Relaxed structures from a DFT study of interstitial H in amorphous In-Ga oxide (In:Ga = 3:1)

They can include metastable forms and reference structures, such as a clean host or a free molecule. Learned potentials proposed many of the starting structures, and made any amorphous part.

A periodic cell (Ga18HIn54O108, charge -1), relaxed in HSE06:
181
Lattice="13.3473 0 0 0 13.3473 0 0 0 13.3473" pbc="T T T"
In 5.888 9.878 0.026
In 10.18 4.416 0.066
In 8.054 6.963 0.241
In 8.565 12.257 0.179
O 3.681 4.808 0.287
O 8.882 2.856 0.353
O 10.42 0.076 0.482
Ga 5.537 5.169 0.538
O 7.298 0.61 0.6
O 4.361 0.617 0.804
In 3.799 2.667 0.808
O 1.86 1.624 0.92
O 5.874 3.384 0.86
In 10.372 9.793 0.902
In 0.298 10.941 0.855
In 1.848 5.743 1.01
In 3.101 9.046 1.246
O 0.031 6.845 1.281
O 6.912 11.141 1.297
O 11.69 3.905 1.439
O 9.307 5.856 1.466
O 6.33 6.493 1.504
In 0.069 2.526 1.638
In 2.622 13.094 1.609
O 8.924 8.564 1.774
In 7.494 2.376 1.889
O 3.296 11.123 2.001
O 9.518 11.527 1.989
O 5.081 9.257 2.053
O 3.034 7.109 2.163
O 1.267 9.454 2.207
O 11.978 10.063 2.18
O 1.04 4.395 2.444
Ga 10.454 13.234 2.357
O 0.803 12.252 2.477
O 11.809 1.316 2.557
In 12.47 5.323 2.829
Ga 9.572 7.109 2.801
O 3.664 2.975 2.906
In 12.993 8.276 2.894
In 8.039 10.326 2.955
In 5.136 11.31 3.009
O 9.087 0.993 3.082
In 5.654 7.529 3.142
O 8.489 3.712 3.249
O 11.334 7.064 3.165
In 10.38 2.739 3.353
O 6.353 1.649 3.528
O 0.986 1.872 3.493
O 3.942 13.258 3.47
Ga 4.557 1.647 3.735
In 1.905 10.836 3.742
O 11.433 12.41 3.791
In 13.204 0.248 3.906
O 6.917 8.94 4.027
Ga 11.43 10.61 3.987
O 6.864 11.813 3.994
Ga 7.712 5.127 4.13
O 5.937 5.608 4.123
In 2.447 7.058 4.14
In 2.026 3.473 4.226
O 11.832 3.9 4.235
O 0.409 6.637 4.246
O 8.53 6.78 4.248
O 9.705 9.967 4.331
In 7.558 0.347 4.594
O 12.843 9.602 4.621
O 3.881 10.917 4.765
O 4.313 7.728 4.862
O 2.882 5.227 5.04
O 2.055 9.065 5.014
O 1.496 12.474 5.107
O 3.853 1.765 5.498
O 10.168 2.174 5.644
In 3.58 12.898 5.622
O 12.536 0.796 5.846
In 7.536 8.184 5.813
Ga 3.968 9.36 5.765
O 8.846 12.658 5.818
O 8.063 4.623 5.861
In 4.766 5.697 5.87
Ga 9.333 10.906 5.869
In 12.117 2.989 6.147
O 0.768 3.658 6.064
Ga 0.558 9.193 6.125
In 0.159 5.766 6.189
Ga 8.689 3.007 6.299
O 7.341 1.727 6.358
O 11.051 11.236 6.362
In 10.704 0.083 6.547
O 5.722 9.555 6.546
O 11.521 5.401 6.608
O 5.427 13.055 6.56
O 6.277 6.883 6.893
O 8.253 9.964 6.991
In 0.551 12.703 6.952
In 5.142 2.063 7.096
O 0.451 7.671 7.118
O 5.382 4.2 7.26
O 8.909 7.189 7.332
O 0.375 10.563 7.301
In 6.386 11.386 7.388
O 3.303 9.322 7.528
Ga 10.667 6.619 7.597
In 7.647 5.446 7.719
O 3.756 6.48 7.734
O 2.638 12.371 7.75
O 1.013 1.175 8.033
O 8.721 3.496 8.132
O 0.762 5.28 8.137
O 11.251 8.346 8.116
In 5.128 8.307 8.228
In 11.824 10.67 8.222
O 12.225 12.736 8.221
O 9.708 0.478 8.311
O 11.888 2.688 8.27
In 1.389 3.3 8.398
In 7.885 1.348 8.479
O 3.292 2.22 8.615
Ga 2.148 6.363 8.646
Ga 3.211 10.794 8.64
In 8.933 8.89 8.768
Ga 2.477 0.455 9.022
O 6.033 1.942 8.952
O 5.034 10.961 8.988
O 7.332 12.538 8.99
In 4.734 5.082 9.068
O 10.318 5.703 9.239
In 13.052 8.034 9.194
O 6.95 8.647 9.291
In 10.481 3.645 9.445
O 10.04 10.696 9.421
In 12.697 1.018 9.45
O 6.783 5.67 9.595
O 2.694 4.857 9.684
O 1.627 7.697 9.733
In 9.43 12.576 9.953
O 12.703 9.997 10.102
O 3.819 0.069 10.221
O 4.514 7.538 10.165
O 0.483 2.672 10.326
O 2.479 10.365 10.252
In 5.687 12.433 10.348
O 9.382 2.102 10.419
O 1.062 13.236 10.414
In 4.537 2.056 10.48
H 10.121 1.47 10.635
O 9.697 8.226 10.564
O 11.223 0.305 10.814
O 4.892 4.088 10.888
Ga 10.513 6.608 10.871
O 12.34 6.982 10.902
In 6.452 7.464 10.918
In 7.047 4.207 11.167
In 2.872 8.463 11.239
In 10.913 9.796 11.273
In 0.901 11.237 11.277
O 11.307 3.957 11.524
O 5.976 0.978 11.584
O 8.431 13.127 11.616
In 2.696 4.581 11.709
Ga 12.983 3.339 11.833
O 3.082 2.43 12.007
In 7.994 1.791 12.105
In 1.598 0.95 12.218
O 9.408 5.927 12.153
O 5.697 11.713 12.301
O 6.504 5.83 12.387
O 1.993 6.769 12.416
O 7.18 8.521 12.525
Ga 11.725 0.094 12.581
In 13.345 7.656 12.649
O 9.572 10.682 12.57
O 12.493 11.722 12.583
O 1.096 9.518 12.68
O 12.908 1.604 12.796
O 0.9 4.242 12.809
O 4.076 9.03 12.804
O 11.568 8.715 12.947
O 1.732 12.348 13.077
Ga 5.722 0.01 13.166
